Relaxed structures: P63/mmc Li3P(0001) on C2/c YNbO4(010)

5 cells of Li3P(0001) on 3 of YNbO4(010), with [1-100] along [102]; the film is strained by +4.8% and −0.8% in the plane and +0.2% along its normal. The learned potential PET-MAD placed the film on the substrate, for up to three pairs of terminations. DFT then relaxed up to 6 Å on each side of the interface, with the rest of the substrate held and the rest of the film rigid, and the same atoms of each slab alone.

The interface (90 Li, 24 Nb, 96 O, 30 P and 24 Y atoms), relaxed in r2SCAN+rVV10:
264
Lattice="5.4743 5.2699 0 -9.7445 5.2699 0 0 0 57.6" pbc="T T F"
O -4.921 4.184 6.759
O 0.152 4.184 6.759
O -6.953 6.367 6.758
O -1.88 6.367 6.758
O 3.193 6.367 6.758
O -4.519 9.454 6.759
Y -3.603 2.636 7.748
Y 1.469 2.636 7.748
Y -3.202 7.906 7.748
Nb -5.94 5.272 7.813
Nb -0.867 5.273 7.813
Nb 4.206 5.273 7.813
O -0.041 1.264 8.64
O -7.162 4.005 8.634
O -2.088 4.005 8.634
O 2.984 4.005 8.634
O -4.713 6.534 8.64
O 0.36 6.534 8.64
O -4.572 3.956 9.446
O 0.501 3.956 9.446
O -7.303 6.584 9.446
O -2.23 6.584 9.446
O 2.843 6.584 9.446
O -4.171 9.226 9.446
Nb -8.476 5.271 10.221
Nb -3.404 5.271 10.221
Nb 1.669 5.271 10.221
Y -1.066 2.635 10.47
Y -5.737 7.906 10.47
Y -0.665 7.906 10.47
O 0.061 0.844 11.346
O -7.269 4.426 11.344
O -2.196 4.426 11.344
O 2.877 4.426 11.344
O -4.61 6.114 11.346
O 0.463 6.114 11.346
O -2.41 1.791 12.229
O -4.798 3.478 12.229
O 0.274 3.479 12.229
O -7.081 7.061 12.229
O -2.008 7.061 12.229
O -4.397 8.749 12.229
Y -5.94 5.27 13.128
Y -0.867 5.27 13.128
Y 4.206 5.27 13.128
Nb -3.604 2.635 13.369
Nb 1.469 2.635 13.369
Nb -3.203 7.905 13.369
O 0.308 1.34 14.189
O -2.443 3.93 14.189
O 2.63 3.93 14.189
O -4.363 6.609 14.189
O 0.71 6.609 14.189
O -2.042 9.2 14.189
O -2.228 1.339 14.884
O -4.98 3.93 14.884
O 0.093 3.93 14.884
O -6.9 6.609 14.884
O -1.827 6.609 14.884
O -4.578 9.2 14.884
Nb -1.068 2.635 15.703
Nb -5.739 7.905 15.703
Nb -0.666 7.905 15.703
Y -8.476 5.27 15.945
Y -3.403 5.27 15.945
Y 1.67 5.27 15.945
O 0.127 1.791 16.843
O -2.262 3.478 16.843
O 2.811 3.479 16.843
O -4.545 7.061 16.843
O 0.528 7.061 16.843
O -1.861 8.749 16.843
O -4.745 4.426 17.693
O 0.327 4.426 17.693
O -7.134 6.114 17.693
O -2.061 6.114 17.693
O 3.012 6.114 17.693
O -4.344 9.696 17.693
Y -3.604 2.635 18.591
Y 1.469 2.635 18.591
Y -3.203 7.905 18.591
Nb -5.94 5.27 18.832
Nb -0.867 5.27 18.832
Nb 4.206 5.27 18.832
O -0.108 1.296 19.652
O -7.101 3.974 19.652
O -2.028 3.975 19.652
O 3.045 3.975 19.652
O -4.779 6.565 19.652
O 0.294 6.565 19.652
O -4.564 3.974 20.347
O 0.509 3.975 20.347
O -7.316 6.565 20.347
O -2.243 6.565 20.347
O 2.83 6.565 20.347
O -4.163 9.244 20.347
Nb -8.476 5.27 21.167
Nb -3.403 5.27 21.167
Nb 1.67 5.27 21.167
Y -1.068 2.635 21.408
Y -5.739 7.905 21.408
Y -0.666 7.905 21.408
O 0.074 0.844 22.306
O -7.282 4.426 22.306
O -2.209 4.426 22.306
O 2.864 4.426 22.306
O -4.598 6.114 22.306
O 0.475 6.114 22.306
O -2.395 1.788 23.192
O -4.788 3.49 23.159
O 0.276 3.491 23.176
O -2.004 7.05 23.194
O -7.068 7.062 23.18
O -4.408 8.751 23.192
Y -5.923 5.279 24.047
Y -0.864 5.269 24.064
Y 4.204 5.274 24.063
Nb -3.595 2.659 24.307
Nb 1.484 2.654 24.307
Nb -3.219 7.886 24.318
O 0.279 1.352 25.086
O -2.381 3.918 25.113
O 2.673 3.941 25.11
O -4.387 6.599 25.105
O 0.679 6.633 25.098
O -2 9.197 25.085
O -4.862 3.95 25.808
O -2.281 1.339 25.913
O 0.193 3.929 25.858
O -1.919 6.63 25.922
O -6.975 6.658 25.877
O -4.5 9.181 25.896
Nb -0.996 2.601 26.638
Nb -0.664 7.969 26.592
Nb -5.779 7.954 26.689
Y -8.43 5.243 26.795
Y -3.399 5.238 26.892
Y 1.611 5.338 26.857
O 0.092 1.601 27.747
O -1.974 3.672 27.746
O -7.006 3.825 27.726
O 2.963 3.774 27.784
O -4.752 6.868 27.75
O 0.357 6.985 27.753
Li -0.484 7.442 29.52
Li 0.604 1.417 29.584
Li -1.715 3.515 29.646
Li 2.321 3.978 29.641
Li -4.639 6.723 29.654
Li -6.537 4.761 30.401
Li 1.858 6.899 30.546
P 0.147 5.094 30.643
P -4.108 4.143 30.658
P -2.771 8.2 30.823
Li -5.024 9.104 30.849
Li -2.249 5.816 30.917
P -6.943 7.212 30.865
P -1.325 1.012 30.968
Li 0.525 2.816 31.555
Li -8.65 5.415 31.978
Li -0.479 7.787 32.018
Li -2.072 3.217 32.094
Li 2.406 4.707 32.089
Li -4.699 6.524 32.063
Li -4.165 4.194 33.309
Li -0.025 5.188 33.259
Li -6.957 7.287 33.348
Li -2.821 8.245 33.311
Li -1.23 0.966 33.395
Li 1.796 6.925 34.54
P -1.874 3.426 34.574
P 2.247 4.458 34.588
Li -6.503 4.814 34.572
P -8.818 5.53 34.599
Li -2.344 5.875 34.606
P -4.686 6.561 34.594
P -0.537 7.628 34.562
Li -5.148 9.031 34.571
Li 0.459 2.722 34.698
Li -1.327 0.959 35.847
Li -4.13 4.121 35.847
Li 0.009 5.175 35.847
Li -6.932 7.283 35.847
Li -2.794 8.337 35.847
Li -1.824 3.414 37.094
Li 2.314 4.468 37.094
Li -8.766 5.522 37.094
Li -4.627 6.576 37.094
Li -0.489 7.63 37.094
P -1.287 0.96 38.358
Li 0.517 2.714 38.357
P -4.09 4.122 38.358
Li -6.424 4.822 38.357
P 0.049 5.176 38.358
Li -2.286 5.876 38.357
Li 1.853 6.93 38.357
P -6.893 7.284 38.358
P -2.754 8.338 38.358
Li -5.089 9.038 38.357
Li -1.823 3.416 39.619
Li 2.316 4.47 39.619
Li -8.764 5.524 39.619
Li -4.625 6.578 39.619
Li -0.487 7.632 39.619
Li -1.325 0.96 40.87
Li -4.128 4.122 40.87
Li 0.011 5.176 40.87
Li -6.93 7.284 40.87
Li -2.792 8.338 40.87
Li 0.473 2.714 42.131
P -1.861 3.414 42.13
P 2.277 4.468 42.13
Li -6.468 4.822 42.131
P -8.803 5.522 42.13
Li -2.33 5.876 42.131
P -4.665 6.576 42.13
Li 1.809 6.93 42.131
P -0.526 7.63 42.13
Li -5.133 9.038 42.131
Li -1.327 0.959 43.393
Li -4.13 4.121 43.393
Li 0.009 5.175 43.393
Li -6.932 7.283 43.393
Li -2.794 8.337 43.393
Li -1.824 3.414 44.641
Li 2.314 4.468 44.641
Li -8.766 5.522 44.641
Li -4.627 6.576 44.641
Li -0.489 7.63 44.641
P -1.287 0.96 45.904
Li 0.517 2.714 45.903
P -4.09 4.122 45.904
Li -6.424 4.822 45.903
P 0.049 5.176 45.904
Li -2.286 5.876 45.903
Li 1.853 6.93 45.903
P -6.893 7.284 45.904
P -2.754 8.338 45.904
Li -5.089 9.038 45.903
Li -1.833 3.413 47.156
Li 2.306 4.467 47.156
Li -8.774 5.521 47.156
Li -4.636 6.575 47.156
Li -0.497 7.629 47.156
Li -1.336 0.958 48.372
Li -4.139 4.12 48.372
Li 0 5.174 48.372
Li -6.942 7.282 48.372
Li -2.803 8.336 48.372
Li 0.449 2.712 49.571
Li -6.492 4.82 49.571
Li -2.354 5.874 49.571
Li 1.785 6.928 49.571
Li -5.157 9.036 49.571
P -1.884 3.411 49.681
P 2.255 4.465 49.681
P -8.826 5.519 49.681
P -4.687 6.573 49.681
P -0.548 7.627 49.681
Li -1.334 0.96 50.81
Li -4.137 4.122 50.81
Li 0.002 5.176 50.81
Li -6.94 7.284 50.81
Li -2.801 8.338 50.81

The strained slab of P63/mmc Li3P(0001) alone (90 Li and 30 P atoms), relaxed in r2SCAN+rVV10:
120
Lattice="5.4743 5.2699 0 -9.7445 5.2699 0 0 0 34.56" pbc="T T F"
Li -1.801 3.436 6.727
Li 2.337 4.49 6.727
Li -8.743 5.544 6.727
Li -4.604 6.598 6.727
Li -0.465 7.652 6.727
P -1.25 0.979 7.856
P -4.053 4.141 7.856
P 0.086 5.195 7.856
P -6.856 7.303 7.856
P -2.717 8.357 7.856
Li 0.557 2.735 7.965
Li -6.385 4.842 7.965
Li -2.246 5.896 7.965
Li 1.893 6.95 7.965
Li -5.049 9.058 7.965
Li -1.798 3.436 9.169
Li 2.34 4.49 9.169
Li -8.74 5.544 9.169
Li -4.601 6.598 9.169
Li -0.463 7.652 9.169
Li -1.305 0.982 10.374
Li -4.108 4.144 10.374
Li 0.031 5.198 10.374
Li -6.91 7.306 10.374
Li -2.772 8.36 10.374
Li 0.484 2.736 11.634
P -1.849 3.436 11.642
P 2.289 4.49 11.642
Li -6.457 4.843 11.634
P -8.791 5.544 11.642
Li -2.319 5.897 11.634
P -4.652 6.598 11.642
Li 1.82 6.951 11.634
P -0.514 7.652 11.642
Li -5.122 9.059 11.634
Li -1.307 0.983 12.87
Li -4.11 4.145 12.87
Li 0.029 5.199 12.87
Li -6.912 7.306 12.87
Li -2.774 8.361 12.87
Li -1.804 3.438 14.117
Li 2.334 4.492 14.117
Li -8.746 5.546 14.117
Li -4.607 6.6 14.117
Li -0.468 7.654 14.117
P -1.267 0.983 15.38
Li 0.537 2.737 15.379
P -4.07 4.145 15.38
Li -6.404 4.845 15.379
P 0.069 5.199 15.38
Li -2.266 5.899 15.379
Li 1.873 6.953 15.379
P -6.873 7.307 15.38
P -2.734 8.361 15.38
Li -5.069 9.061 15.379
Li -1.802 3.439 16.641
Li 2.336 4.494 16.641
Li -8.744 5.547 16.641
Li -4.606 6.601 16.641
Li -0.467 7.655 16.641
Li -1.304 0.984 17.892
Li -4.107 4.146 17.892
Li 0.031 5.2 17.892
Li -6.91 7.308 17.892
Li -2.772 8.362 17.892
Li 0.493 2.738 19.154
P -1.841 3.437 19.152
P 2.297 4.491 19.152
Li -6.448 4.846 19.154
P -8.783 5.545 19.152
Li -2.31 5.9 19.154
P -4.644 6.599 19.152
Li 1.829 6.954 19.154
P -0.506 7.653 19.152
Li -5.112 9.062 19.154
Li -1.307 0.983 20.416
Li -4.11 4.145 20.416
Li 0.029 5.199 20.416
Li -6.912 7.306 20.416
Li -2.774 8.361 20.416
Li -1.804 3.438 21.663
Li 2.334 4.492 21.663
Li -8.746 5.546 21.663
Li -4.607 6.6 21.663
Li -0.468 7.654 21.663
P -1.267 0.983 22.926
Li 0.537 2.737 22.926
P -4.07 4.145 22.926
Li -6.404 4.845 22.926
P 0.069 5.199 22.926
Li -2.266 5.899 22.926
Li 1.873 6.953 22.926
P -6.873 7.307 22.926
P -2.734 8.361 22.926
Li -5.069 9.061 22.926
Li -1.813 3.437 24.179
Li 2.326 4.491 24.179
Li -8.755 5.545 24.179
Li -4.616 6.598 24.179
Li -0.477 7.653 24.179
Li -1.316 0.982 25.394
Li -4.119 4.144 25.394
Li 0.02 5.198 25.394
Li -6.922 7.306 25.394
Li -2.783 8.36 25.394
Li 0.469 2.736 26.593
Li -6.472 4.844 26.593
Li -2.334 5.898 26.593
Li 1.805 6.952 26.593
Li -5.137 9.06 26.593
P -1.864 3.435 26.704
P 2.275 4.489 26.704
P -8.806 5.543 26.704
P -4.667 6.597 26.704
P -0.529 7.651 26.704
Li -1.314 0.984 27.833
Li -4.117 4.146 27.833
Li 0.022 5.2 27.833
Li -6.92 7.308 27.833
Li -2.781 8.362 27.833
